Relaxed structures from a DFT study of SH on Se's site in free-standing monolayer 2H-MoSe2

They can include metastable forms and reference structures, such as a clean host or a free molecule. Learned potentials proposed many of the starting structures, and made any amorphous part.

A slab (HMo36SSe71, net moment 1 μB), relaxed in HSE06:
109
Lattice="19.6876 0 0 -9.8438 17.05 0 0 0 19" pbc="T T F"
Se -0.083 1.942 7.777
Se 1.627 4.737 7.845
Se -4.837 16.054 7.812
Se 8.195 16.115 7.845
Se 3.275 1.876 7.868
Se 6.562 1.881 7.876
Se 9.839 1.893 7.875
Se 13.107 1.899 7.871
Se 16.365 1.904 7.851
Se 4.912 4.723 7.871
Se 8.192 4.733 7.879
Se 11.469 4.742 7.876
Se 14.743 4.749 7.868
Se -1.67 4.767 7.851
Se -3.294 7.592 7.87
Se -0.003 7.582 7.867
Se 3.279 7.568 7.876
Se 6.558 7.575 7.877
Se 9.835 7.583 7.878
Se 13.112 7.588 7.876
Se -4.923 10.424 7.875
Se -1.632 10.414 7.873
Se 1.649 10.414 7.875
Se 4.927 10.416 7.878
Se 8.204 10.425 7.877
Se 11.482 10.431 7.879
Se -3.256 13.241 7.875
Se -6.551 13.268 7.876
Se 0.017 13.251 7.874
Se 3.29 13.257 7.875
Se 6.57 13.268 7.876
Se 9.85 13.276 7.871
Se -8.19 16.117 7.868
Se -1.611 16.091 7.875
Se 1.65 16.098 7.873
Se 4.917 16.104 7.867
Mo 13.128 0.003 9.521
Mo 16.404 0.011 9.507
Mo 19.633 0.082 9.491
H 1.532 1.01 9.466
Mo 1.542 2.848 9.491
Mo 4.918 2.832 9.517
Mo 8.197 2.834 9.526
Mo 11.474 2.846 9.525
Mo 14.746 2.852 9.516
Mo 18.013 2.861 9.486
Mo -0.011 5.68 9.507
Mo 3.261 5.661 9.518
Mo 6.548 5.679 9.525
Mo 9.832 5.687 9.528
Mo 13.11 5.692 9.524
Mo 16.388 5.695 9.516
Mo -1.642 8.521 9.521
Mo 1.639 8.517 9.522
Mo 4.92 8.519 9.526
Mo 8.197 8.529 9.528
Mo 11.475 8.534 9.528
Mo 14.757 8.532 9.525
Mo -6.559 11.376 9.526
Mo -3.27 11.354 9.526
Mo 0.011 11.359 9.526
Mo 3.288 11.363 9.526
Mo 6.567 11.372 9.526
Mo 9.84 11.381 9.525
Mo -8.197 14.216 9.517
Mo -4.888 14.202 9.522
Mo -1.618 14.195 9.526
Mo 1.653 14.203 9.526
Mo 4.928 14.214 9.522
Mo 8.212 14.237 9.518
Mo -6.399 16.955 9.51
Mo -3.259 17.024 9.522
Mo 0.017 17.047 9.526
S -0.092 1.947 11.01
Se 3.247 1.876 11.143
Se -8.204 16.141 11.143
Se 6.553 1.881 11.168
Se 9.84 1.893 11.177
Se 13.117 1.899 11.172
Se 16.394 1.908 11.155
Se -1.659 4.74 11.155
Se 1.613 4.712 11.168
Se 4.903 4.718 11.17
Se 8.19 4.732 11.174
Se 11.473 4.741 11.176
Se 14.752 4.744 11.169
Se -3.29 7.582 11.172
Se -0.004 7.566 11.167
Se 3.274 7.56 11.169
Se 6.556 7.573 11.177
Se 9.835 7.583 11.178
Se 13.115 7.586 11.176
Se -4.922 10.424 11.177
Se -1.631 10.409 11.176
Se 1.648 10.41 11.175
Se 4.927 10.417 11.176
Se 8.204 10.428 11.177
Se 11.482 10.433 11.174
Se -3.259 13.244 11.174
Se -6.556 13.276 11.168
Se 0.017 13.251 11.178
Se 3.293 13.259 11.175
Se 6.575 13.276 11.169
Se 9.851 13.286 11.17
Se -4.849 16.061 11.223
Se -1.614 16.092 11.174
Se 1.654 16.1 11.176
Se 4.93 16.112 11.167
Se 8.21 16.139 11.168

A slab (HMo36SSe71, charge -1), relaxed in r2SCAN+rVV10:
109
Lattice="19.822 0 0 -9.911 17.1663 0 0 0 19" pbc="T T F"
Se 6.635 1.891 7.239
Se 4.956 4.798 7.237
Se 0.017 1.902 7.26
Se 3.284 1.894 7.309
Se 9.923 1.9 7.279
Se 13.22 1.904 7.29
Se 16.522 1.903 7.285
Se 1.654 4.743 7.31
Se -1.643 4.763 7.292
Se 8.264 4.77 7.27
Se 11.57 4.767 7.286
Se 14.873 4.766 7.294
Se -3.298 7.627 7.303
Se 0.005 7.622 7.303
Se 3.298 7.627 7.292
Se 6.608 7.642 7.277
Se 9.914 7.635 7.287
Se 13.219 7.631 7.297
Se -4.954 10.495 7.307
Se -1.652 10.492 7.307
Se 1.649 10.49 7.302
Se 4.952 10.494 7.293
Se 8.258 10.495 7.293
Se 11.565 10.497 7.301
Se -0.002 13.349 7.304
Se 3.302 13.349 7.298
Se -6.607 13.362 7.309
Se -3.312 13.362 7.314
Se 6.608 13.353 7.297
Se 9.909 13.355 7.296
Se -8.246 16.227 7.324
Se -4.978 16.226 7.326
Se -1.656 16.207 7.296
Se 1.653 16.207 7.293
Se 4.955 16.208 7.291
Se 8.263 16.212 7.292
Mo 4.985 2.875 8.828
Mo 6.612 0.017 8.945
Mo 9.914 -0.001 8.945
Mo -1.635 2.841 8.934
Mo 8.263 2.855 8.92
Mo 11.566 2.858 8.942
Mo 14.873 2.857 8.947
Mo 3.317 5.713 8.939
Mo 6.604 5.727 8.918
Mo 9.913 5.722 8.935
Mo 13.218 5.719 8.948
Mo 4.955 8.583 8.944
Mo 8.257 8.584 8.943
Mo 3.306 17.164 8.948
Mo 6.608 17.164 8.945
Mo -0.012 0.02 8.952
Mo 3.278 0.034 9.02
Mo 1.633 2.815 8.99
Mo -3.297 5.712 8.953
Mo 0 5.71 8.956
Mo -4.953 8.581 8.958
Mo -1.648 8.579 8.96
Mo 1.655 8.582 8.956
Mo 11.563 8.583 8.95
Mo -6.608 11.448 8.961
Mo -3.304 11.447 8.964
Mo 0.002 11.444 8.962
Mo 3.304 11.444 8.955
Mo 6.606 11.445 8.951
Mo 9.906 11.446 8.954
Mo -4.965 14.312 8.973
Mo -1.648 14.307 8.962
Mo 1.653 14.304 8.956
Mo 4.954 14.305 8.952
Mo 8.259 14.308 8.955
Mo 11.55 14.3 8.958
S -0.024 1.896 10.449
Se 6.567 1.936 10.571
Se 9.901 1.911 10.595
Se 13.216 1.907 10.602
Se 16.532 1.904 10.602
Se -1.643 4.742 10.607
Se 4.958 4.72 10.566
Se 1.657 4.76 10.61
Se 8.25 4.763 10.575
Se 11.558 4.766 10.598
Se 14.869 4.762 10.605
Se -3.3 7.62 10.612
Se 0.006 7.62 10.612
Se 3.312 7.614 10.601
Se 6.604 7.616 10.595
Se 9.907 7.623 10.599
Se 13.213 7.625 10.608
Se -4.957 10.489 10.617
Se -1.65 10.488 10.617
Se 1.656 10.487 10.616
Se 4.957 10.484 10.607
Se 8.255 10.485 10.606
Se 11.558 10.489 10.61
Se 9.9 13.348 10.618
Se -6.619 13.356 10.623
Se -3.303 13.358 10.621
Se 0.004 13.354 10.619
Se 3.305 13.351 10.612
Se 6.606 13.352 10.609
Se -8.297 16.21 10.629
Se -4.941 16.226 10.628
Se -1.654 16.228 10.606
Se 1.651 16.217 10.606
Se 4.957 16.214 10.605
Se 8.256 16.223 10.611
Se 3.136 1.844 10.837
H 2.002 1.242 11.763

A slab (HMo36SSe71, charge -1), relaxed in r2SCAN+rVV10:
109
Lattice="19.822 0 0 -9.911 17.1663 0 0 0 19" pbc="T T F"
Se -0.102 1.968 7.739
Se -4.85 16.151 7.736
Se 13.19 1.91 7.849
Se 16.467 1.919 7.828
Se 4.938 4.744 7.847
Se -1.688 4.806 7.828
Se 1.635 4.771 7.816
Se 14.838 4.784 7.844
Se -3.319 7.648 7.848
Se -0.002 7.632 7.844
Se -1.639 10.486 7.849
Se 0.023 13.338 7.848
Se 9.924 13.379 7.847
Se 1.662 16.203 7.848
Se 4.952 16.213 7.844
Se 8.248 16.226 7.815
Se 3.272 1.862 7.864
Se 6.593 1.881 7.855
Se 9.898 1.899 7.853
Se 8.239 4.757 7.857
Se 11.54 4.774 7.855
Se 3.302 7.615 7.855
Se 6.601 7.623 7.854
Se 9.898 7.636 7.855
Se 13.198 7.646 7.854
Se -4.955 10.505 7.852
Se 1.664 10.483 7.852
Se 4.963 10.486 7.854
Se 8.261 10.5 7.854
Se 11.562 10.513 7.857
Se -3.274 13.336 7.853
Se 3.316 13.345 7.852
Se -6.592 13.375 7.854
Se 6.619 13.36 7.855
Se -1.623 16.194 7.853
Se -8.232 16.262 7.866
Mo 13.214 -0.001 9.505
Mo 16.517 0.011 9.49
Mo 19.744 0.108 9.473
H 1.503 1.033 9.453
Mo 4.933 2.843 9.5
Mo 8.243 2.843 9.509
Mo 1.52 2.875 9.473
Mo 11.546 2.863 9.508
Mo 14.839 2.875 9.498
Mo 18.125 2.886 9.468
Mo -0.011 5.717 9.49
Mo 3.277 5.694 9.501
Mo 6.588 5.713 9.509
Mo 9.89 5.727 9.511
Mo 13.197 5.732 9.507
Mo 16.492 5.738 9.498
Mo -1.653 8.583 9.505
Mo 1.652 8.575 9.506
Mo 4.953 8.578 9.51
Mo 8.252 8.587 9.512
Mo 11.548 8.598 9.511
Mo 14.856 8.597 9.508
Mo -3.285 11.433 9.509
Mo 0.014 11.435 9.509
Mo 3.315 11.438 9.51
Mo 6.612 11.449 9.51
Mo -6.6 11.466 9.509
Mo 9.909 11.466 9.509
Mo -8.253 14.332 9.5
Mo -4.904 14.335 9.504
Mo -1.618 14.285 9.509
Mo 1.667 14.297 9.509
Mo 4.963 14.309 9.506
Mo 8.271 14.342 9.501
Mo -6.36 17.029 9.492
Mo -3.305 17.103 9.504
Mo 0.02 17.155 9.509
S -0.112 1.973 11.012
Se 3.245 1.862 11.111
Se 16.497 1.923 11.144
Se -1.676 4.778 11.144
Se -8.246 16.286 11.11
Se 6.584 1.881 11.155
Se 9.898 1.899 11.165
Se 13.201 1.911 11.16
Se 1.62 4.745 11.163
Se 4.93 4.738 11.161
Se 8.237 4.756 11.162
Se 11.544 4.773 11.163
Se 14.847 4.779 11.16
Se -3.314 7.639 11.16
Se -0.004 7.616 11.156
Se 3.297 7.607 11.158
Se 6.599 7.621 11.167
Se 9.899 7.636 11.168
Se 13.201 7.643 11.164
Se -4.955 10.505 11.165
Se -1.639 10.481 11.167
Se 1.662 10.479 11.166
Se 4.962 10.487 11.167
Se 8.262 10.502 11.167
Se 11.562 10.516 11.162
Se -3.277 13.338 11.162
Se 0.023 13.338 11.17
Se 3.319 13.348 11.166
Se -6.596 13.383 11.156
Se 6.624 13.369 11.157
Se 9.924 13.389 11.161
Se -1.627 16.195 11.162
Se 1.666 16.205 11.167
Se 4.965 16.222 11.156
Se 8.264 16.252 11.163
Se -4.863 16.159 11.264

A slab (HMo36SSe71, charge -1, net moment 2 μB), relaxed in HSE06:
109
Lattice="19.6876 0 0 -9.8438 17.05 0 0 0 19" pbc="T T F"
Se 0.032 1.876 7.823
Se 1.645 4.812 7.801
Se -4.888 16.082 7.819
Se 8.139 16.061 7.801
Se 3.298 1.915 7.854
Se 6.564 1.895 7.869
Se 9.846 1.895 7.87
Se 13.127 1.892 7.867
Se 16.414 1.885 7.854
Se -1.629 4.733 7.854
Se 8.203 4.737 7.873
Se 11.487 4.735 7.871
Se 14.773 4.731 7.868
Se 4.922 4.751 7.865
Se -3.28 7.576 7.866
Se -0.005 7.601 7.861
Se 3.283 7.601 7.865
Se 6.562 7.584 7.869
Se 9.845 7.577 7.872
Se 13.127 7.575 7.871
Se -4.922 10.416 7.869
Se -1.644 10.426 7.866
Se 1.635 10.43 7.866
Se 4.914 10.424 7.867
Se 8.197 10.416 7.869
Se 11.483 10.418 7.873
Se 6.543 13.248 7.866
Se -6.563 13.258 7.868
Se -3.279 13.257 7.869
Se -0.004 13.263 7.867
Se 3.268 13.26 7.866
Se 9.83 13.252 7.866
Se -8.213 16.076 7.854
Se -1.636 16.102 7.869
Se 1.633 16.101 7.867
Se 4.899 16.095 7.861
Mo 9.845 0 9.519
H 1.877 0.811 9.485
Mo -1.618 2.828 9.484
Mo 8.206 2.839 9.518
Mo 11.489 2.841 9.519
Mo 14.776 2.832 9.511
Mo 4.934 2.861 9.51
Mo 1.636 2.995 9.487
Mo -3.269 5.678 9.511
Mo 0.013 5.703 9.501
Mo 3.27 5.708 9.509
Mo 6.56 5.694 9.517
Mo 9.846 5.682 9.52
Mo 13.131 5.679 9.518
Mo -4.92 8.521 9.519
Mo -1.644 8.534 9.515
Mo 1.637 8.541 9.514
Mo 4.922 8.537 9.518
Mo 8.202 8.525 9.52
Mo 11.486 8.522 9.52
Mo -6.559 11.364 9.518
Mo -3.282 11.364 9.519
Mo -0.004 11.372 9.518
Mo 3.273 11.37 9.519
Mo 6.552 11.36 9.518
Mo 9.833 11.362 9.517
Mo -4.914 14.214 9.514
Mo -1.64 14.207 9.518
Mo 1.633 14.208 9.519
Mo 4.905 14.203 9.515
Mo 8.176 14.206 9.51
Mo 11.474 14.187 9.51
Mo -6.479 17.001 9.499
Mo -3.283 17.039 9.514
Mo 3.271 17.047 9.515
Mo 6.551 17.028 9.501
Mo 9.709 16.977 9.487
S 0.028 1.878 10.943
Se 3.273 1.913 11.143
Se 16.44 1.886 11.145
Se -1.617 4.71 11.144
Se -8.224 16.098 11.143
Se 6.556 1.894 11.16
Se 9.846 1.895 11.168
Se 13.136 1.893 11.164
Se 4.914 4.747 11.159
Se 8.199 4.736 11.165
Se 11.49 4.734 11.168
Se 14.781 4.726 11.16
Se 1.634 4.79 11.198
Se -3.275 7.569 11.164
Se -0.005 7.587 11.159
Se 3.279 7.593 11.164
Se 6.559 7.582 11.169
Se 9.844 7.577 11.169
Se 13.129 7.573 11.168
Se -4.922 10.416 11.168
Se -1.643 10.422 11.169
Se 1.634 10.426 11.169
Se 4.914 10.424 11.171
Se 8.197 10.419 11.169
Se 11.482 10.422 11.165
Se -6.566 13.266 11.16
Se -3.283 13.26 11.165
Se -0.005 13.263 11.17
Se 3.272 13.262 11.17
Se 6.548 13.255 11.164
Se 9.83 13.262 11.159
Se -4.9 16.089 11.199
Se -1.641 16.104 11.166
Se 1.636 16.102 11.169
Se 4.911 16.101 11.16
Se 8.154 16.081 11.198

A slab (HMo36SSe71, charge -1), relaxed in HSE06:
109
Lattice="19.6876 0 0 -9.8438 17.05 0 0 0 19" pbc="T T F"
Se 6.598 1.87 7.24
Se 4.92 4.776 7.238
Se 0.018 1.891 7.275
Se 3.259 1.88 7.318
Se 9.858 1.886 7.283
Se 13.132 1.891 7.297
Se 16.411 1.89 7.294
Se -1.632 4.732 7.301
Se 1.641 4.709 7.323
Se 8.208 4.738 7.275
Se 11.492 4.735 7.292
Se 14.773 4.734 7.301
Se -3.276 7.575 7.312
Se 0.004 7.571 7.312
Se 3.274 7.579 7.298
Se 6.563 7.593 7.282
Se 9.847 7.584 7.293
Se 13.13 7.58 7.304
Se -4.92 10.424 7.315
Se -1.642 10.421 7.316
Se 1.637 10.419 7.311
Se 4.919 10.424 7.3
Se 8.203 10.425 7.3
Se 11.488 10.426 7.308
Se -6.561 13.27 7.318
Se -3.29 13.271 7.323
Se -0.003 13.258 7.312
Se 3.279 13.259 7.306
Se 6.563 13.263 7.304
Se 9.843 13.265 7.305
Se -8.19 16.118 7.333
Se -4.947 16.117 7.339
Se -1.643 16.095 7.303
Se 1.643 16.096 7.3
Se 4.921 16.098 7.298
Se 8.206 16.103 7.299
Mo 4.958 2.861 8.814
Mo 6.57 0.012 8.945
Mo 9.848 -0.001 8.944
Mo -1.626 2.825 8.937
Mo 8.209 2.836 8.916
Mo 11.488 2.839 8.941
Mo 14.772 2.838 8.947
Mo 3.291 5.68 8.938
Mo 6.56 5.691 8.914
Mo 9.846 5.684 8.933
Mo 13.128 5.681 8.948
Mo 4.922 8.526 8.943
Mo 8.202 8.526 8.942
Mo 11.485 8.525 8.95
Mo 3.283 17.047 8.948
Mo 6.562 17.047 8.946
Mo 3.252 0.03 9.025
Mo 19.673 0.018 8.954
Mo 1.619 2.796 8.997
Mo -3.275 5.674 8.955
Mo -0.002 5.673 8.959
Mo -4.92 8.523 8.959
Mo -1.637 8.522 8.962
Mo 1.644 8.524 8.958
Mo -6.564 11.37 8.963
Mo -3.281 11.369 8.966
Mo 0.001 11.367 8.964
Mo 3.281 11.367 8.956
Mo 6.561 11.368 8.951
Mo 9.839 11.368 8.954
Mo -4.932 14.214 8.976
Mo -1.637 14.21 8.963
Mo 1.642 14.207 8.956
Mo 4.921 14.208 8.952
Mo 8.202 14.212 8.955
Mo 11.473 14.203 8.961
S -0.03 1.883 10.445
Se 6.521 1.926 10.557
Se 9.833 1.899 10.585
Se 13.126 1.894 10.594
Se 16.418 1.891 10.595
Se -1.633 4.711 10.603
Se 1.648 4.732 10.603
Se 4.925 4.685 10.553
Se 8.193 4.73 10.563
Se 11.479 4.734 10.589
Se 14.767 4.729 10.599
Se -3.278 7.568 10.606
Se 0.006 7.569 10.607
Se 3.291 7.564 10.594
Se 6.559 7.563 10.585
Se 9.839 7.57 10.59
Se 13.122 7.573 10.601
Se -4.923 10.418 10.611
Se -1.639 10.417 10.612
Se 1.645 10.417 10.61
Se 4.924 10.413 10.599
Se 8.199 10.413 10.599
Se 11.479 10.417 10.603
Se -6.573 13.264 10.619
Se -3.28 13.267 10.616
Se 0.004 13.264 10.612
Se 3.283 13.261 10.605
Se 6.561 13.261 10.602
Se 9.833 13.257 10.61
Se -8.244 16.096 10.621
Se -4.905 16.118 10.621
Se -1.641 16.118 10.599
Se 1.64 16.107 10.599
Se 4.922 16.104 10.599
Se 8.198 16.112 10.605
Se 3.104 1.826 10.848
H 1.986 1.23 11.762

A slab (HMo36SSe71, charge -1), relaxed in HSE06:
109
Lattice="19.6876 0 0 -9.8438 17.05 0 0 0 19" pbc="T T F"
Se 0.009 1.889 7.805
Se 16.404 1.888 7.841
Se -1.636 4.742 7.842
Se 1.639 4.808 7.797
Se -0.004 7.603 7.848
Se -4.862 16.068 7.794
Se 4.897 16.094 7.847
Se 8.14 16.068 7.796
Se 3.288 1.908 7.858
Se 6.565 1.89 7.859
Se 9.846 1.894 7.857
Se 13.123 1.894 7.854
Se 4.921 4.744 7.855
Se 8.201 4.736 7.862
Se 11.484 4.737 7.859
Se 14.768 4.735 7.854
Se -3.281 7.58 7.854
Se 3.284 7.595 7.857
Se 6.562 7.582 7.858
Se 9.844 7.578 7.861
Se 13.125 7.578 7.859
Se -4.92 10.418 7.858
Se -1.64 10.425 7.854
Se 1.639 10.428 7.854
Se 4.918 10.422 7.856
Se 8.199 10.417 7.858
Se 11.484 10.422 7.862
Se 6.549 13.25 7.856
Se -6.557 13.261 7.859
Se -3.27 13.251 7.857
Se 0.002 13.26 7.855
Se 3.273 13.258 7.854
Se 9.836 13.258 7.855
Se -8.211 16.09 7.857
Se -1.627 16.098 7.857
Se 1.636 16.099 7.853
Mo 9.851 -0.001 9.507
H 1.982 0.751 9.477
Mo -1.628 2.834 9.471
Mo 8.206 2.836 9.508
Mo 11.486 2.841 9.506
Mo 14.77 2.837 9.497
Mo 4.936 2.856 9.5
Mo 1.601 2.983 9.476
Mo -3.275 5.682 9.498
Mo 0.008 5.709 9.49
Mo 3.269 5.699 9.5
Mo 6.558 5.691 9.507
Mo 9.844 5.683 9.509
Mo 13.127 5.682 9.506
Mo -4.921 8.524 9.507
Mo -1.643 8.535 9.503
Mo 1.637 8.539 9.504
Mo 4.923 8.534 9.508
Mo 8.202 8.526 9.51
Mo 11.485 8.525 9.509
Mo -6.556 11.367 9.507
Mo -3.277 11.361 9.507
Mo 0 11.37 9.507
Mo 3.278 11.369 9.507
Mo 6.555 11.361 9.507
Mo 9.835 11.366 9.507
Mo -4.902 14.21 9.504
Mo -1.631 14.203 9.507
Mo 1.638 14.206 9.506
Mo 4.908 14.204 9.503
Mo 8.183 14.211 9.499
Mo 11.479 14.189 9.5
Mo -6.432 16.975 9.491
Mo -3.273 17.032 9.504
Mo 3.271 17.047 9.502
Mo 6.544 17.03 9.489
Mo 9.701 17.014 9.476
S 0.004 1.892 10.941
Se 3.263 1.908 11.121
Se 6.557 1.889 11.149
Se 16.43 1.89 11.132
Se -1.625 4.718 11.132
Se 14.776 4.73 11.147
Se -0.005 7.589 11.15
Se -6.561 13.268 11.149
Se 9.835 13.267 11.149
Se -8.224 16.111 11.12
Se 4.91 16.101 11.149
Se 9.847 1.894 11.157
Se 13.133 1.894 11.151
Se 4.912 4.74 11.15
Se 8.199 4.734 11.154
Se 11.488 4.735 11.156
Se 1.627 4.785 11.181
Se -3.277 7.571 11.151
Se 3.279 7.588 11.152
Se 6.56 7.581 11.159
Se 9.844 7.578 11.158
Se 13.128 7.575 11.156
Se -4.92 10.417 11.157
Se -1.639 10.421 11.158
Se 1.639 10.424 11.158
Se 4.917 10.422 11.16
Se 8.199 10.42 11.159
Se 11.484 10.424 11.154
Se -3.273 13.254 11.155
Se 0.003 13.26 11.159
Se 3.276 13.261 11.158
Se 6.553 13.258 11.151
Se -4.874 16.075 11.206
Se -1.63 16.099 11.155
Se 1.641 16.101 11.157
Se 8.154 16.09 11.18

A slab (HMo36SSe71, charge -2, net moment 1 μB), relaxed in r2SCAN+rVV10:
109
Lattice="19.822 0 0 -9.911 17.1663 0 0 0 19" pbc="T T F"
Se 16.481 1.917 7.847
Se -0.076 1.952 7.769
Se -1.678 4.798 7.847
Se 1.64 4.769 7.836
Se -4.881 16.17 7.797
Se 8.253 16.224 7.836
Se 3.302 1.889 7.857
Se 6.609 1.892 7.872
Se 9.906 1.905 7.871
Se 13.199 1.91 7.866
Se 4.947 4.758 7.868
Se 8.25 4.765 7.87
Se 11.549 4.774 7.872
Se 14.846 4.781 7.859
Se -3.313 7.642 7.866
Se -0.002 7.633 7.863
Se 3.303 7.621 7.872
Se 6.603 7.626 7.873
Se 9.904 7.634 7.874
Se 13.203 7.64 7.872
Se -4.955 10.497 7.871
Se -1.644 10.488 7.864
Se 1.659 10.487 7.871
Se 4.96 10.489 7.87
Se 8.261 10.497 7.873
Se 11.562 10.501 7.869
Se -3.281 13.337 7.869
Se 0.016 13.343 7.869
Se 3.311 13.348 7.871
Se -6.593 13.359 7.872
Se 6.615 13.357 7.871
Se 9.917 13.365 7.868
Se -8.244 16.224 7.857
Se -1.627 16.202 7.869
Se 1.659 16.208 7.864
Se 4.952 16.214 7.863
Mo 13.21 -0.001 9.519
Mo 16.523 0.01 9.504
Mo 19.77 0.069 9.488
H 1.546 1.016 9.464
Mo 4.952 2.849 9.515
Mo 1.567 2.872 9.488
Mo 8.255 2.86 9.523
Mo 11.554 2.864 9.523
Mo 14.85 2.877 9.513
Mo 18.141 2.878 9.483
Mo -0.006 5.714 9.504
Mo 3.276 5.699 9.516
Mo 6.603 5.714 9.523
Mo 9.895 5.723 9.526
Mo 13.206 5.728 9.522
Mo 16.497 5.73 9.513
Mo -1.653 8.588 9.519
Mo 1.652 8.577 9.52
Mo 4.954 8.585 9.525
Mo 8.255 8.586 9.527
Mo 11.555 8.598 9.526
Mo 14.86 8.59 9.523
Mo -3.288 11.434 9.523
Mo 0.004 11.435 9.523
Mo 3.314 11.439 9.524
Mo 6.606 11.446 9.525
Mo -6.608 11.45 9.523
Mo 9.916 11.453 9.523
Mo -8.25 14.315 9.514
Mo -4.921 14.32 9.519
Mo -1.632 14.294 9.523
Mo 1.662 14.308 9.523
Mo 4.961 14.31 9.52
Mo 8.266 14.341 9.516
Mo -6.444 17.073 9.505
Mo -3.298 17.131 9.519
Mo 0.017 17.159 9.523
S -0.084 1.957 11.008
Se 3.274 1.889 11.147
Se -8.257 16.249 11.147
Se 6.599 1.892 11.167
Se 9.906 1.904 11.176
Se 13.21 1.911 11.171
Se 16.51 1.921 11.155
Se 1.626 4.743 11.171
Se -1.667 4.77 11.155
Se 4.938 4.752 11.168
Se 8.248 4.763 11.18
Se 11.553 4.773 11.176
Se 14.855 4.776 11.173
Se -3.308 7.633 11.171
Se -0.003 7.617 11.166
Se 3.298 7.612 11.17
Se 6.601 7.624 11.177
Se 9.905 7.634 11.179
Se 13.206 7.637 11.176
Se -4.955 10.497 11.176
Se -1.644 10.483 11.18
Se 1.658 10.483 11.175
Se 4.959 10.489 11.18
Se 8.262 10.5 11.177
Se 11.562 10.504 11.18
Se -3.285 13.34 11.174
Se 0.015 13.343 11.178
Se -6.597 13.368 11.167
Se 3.314 13.351 11.175
Se 6.62 13.366 11.17
Se 9.918 13.376 11.168
Se -4.893 16.178 11.231
Se -1.632 16.204 11.174
Se 1.663 16.21 11.18
Se 4.965 16.223 11.166
Se 8.269 16.249 11.171

A slab (HMo36SSe71, charge -2, net moment 1 μB), relaxed in r2SCAN+rVV10:
109
Lattice="19.822 0 0 -9.911 17.1663 0 0 0 19" pbc="T T F"
Se 0.028 1.907 7.802
Se 16.533 1.903 7.846
Se 1.658 4.844 7.79
Se -8.257 16.155 7.823
Se -4.931 16.192 7.818
Se 8.244 16.19 7.815
Se 3.295 1.918 7.853
Se 6.601 1.904 7.866
Se 9.913 1.906 7.867
Se 13.224 1.906 7.864
Se -1.635 4.773 7.85
Se 4.952 4.776 7.864
Se 8.259 4.765 7.866
Se 11.567 4.765 7.868
Se 14.879 4.763 7.861
Se -3.295 7.629 7.863
Se 6.609 7.629 7.867
Se 9.914 7.622 7.869
Se 13.221 7.623 7.868
Se 0.003 7.654 7.858
Se 3.312 7.652 7.862
Se -4.947 10.484 7.866
Se -1.646 10.499 7.86
Se 1.656 10.505 7.863
Se 4.959 10.496 7.863
Se 8.26 10.483 7.867
Se 11.567 10.481 7.866
Se -6.595 13.338 7.865
Se -3.295 13.348 7.864
Se 6.608 13.346 7.864
Se 9.908 13.333 7.861
Se 0.006 13.356 7.864
Se 3.306 13.355 7.865
Se -1.647 16.213 7.865
Se 1.654 16.214 7.861
Se 4.957 16.211 7.86
Mo 9.919 -0.002 9.519
H 1.719 0.74 9.477
Mo -1.622 2.85 9.483
Mo 4.953 2.869 9.511
Mo 8.258 2.86 9.519
Mo 11.57 2.858 9.519
Mo 14.886 2.856 9.511
Mo 1.633 3.022 9.487
Mo -3.289 5.716 9.511
Mo 0.028 5.739 9.501
Mo 3.282 5.74 9.511
Mo 6.61 5.721 9.519
Mo 9.91 5.715 9.522
Mo 13.228 5.712 9.519
Mo -4.947 8.576 9.519
Mo -1.648 8.598 9.516
Mo 1.657 8.6 9.516
Mo 4.961 8.596 9.52
Mo 8.263 8.578 9.522
Mo 11.567 8.578 9.522
Mo -6.602 11.432 9.519
Mo -3.293 11.442 9.519
Mo 0 11.45 9.519
Mo 3.312 11.449 9.52
Mo 6.606 11.44 9.52
Mo 9.914 11.432 9.519
Mo -4.942 14.313 9.514
Mo -1.646 14.306 9.518
Mo 1.656 14.313 9.519
Mo 4.959 14.306 9.516
Mo 8.259 14.31 9.511
Mo 11.562 14.277 9.51
Mo -6.545 17.108 9.499
Mo -3.317 17.148 9.514
Mo 9.852 17.131 9.487
Mo 3.304 17.163 9.516
Mo 6.628 17.157 9.502
S 0.023 1.911 10.963
Se 3.27 1.916 11.144
Se -1.624 4.749 11.148
Se 6.592 1.903 11.164
Se 9.912 1.906 11.172
Se 13.233 1.906 11.168
Se 16.56 1.905 11.153
Se 1.646 4.821 11.21
Se 4.943 4.77 11.163
Se 8.256 4.763 11.175
Se 11.57 4.763 11.173
Se 14.888 4.758 11.167
Se -3.29 7.621 11.168
Se 0.003 7.639 11.164
Se 3.307 7.643 11.17
Se 6.606 7.627 11.175
Se 9.915 7.622 11.176
Se 13.224 7.621 11.173
Se -4.946 10.484 11.173
Se -1.646 10.496 11.176
Se 1.655 10.501 11.174
Se 4.959 10.496 11.178
Se 8.261 10.487 11.175
Se 11.567 10.485 11.175
Se -6.599 13.346 11.164
Se 9.909 13.343 11.166
Se -3.299 13.351 11.171
Se 0.005 13.356 11.174
Se 3.309 13.358 11.173
Se 6.612 13.354 11.169
Se -8.268 16.178 11.174
Se -4.944 16.199 11.2
Se -1.651 16.215 11.17
Se 1.657 16.216 11.175
Se 4.969 16.218 11.162
Se 8.258 16.212 11.186
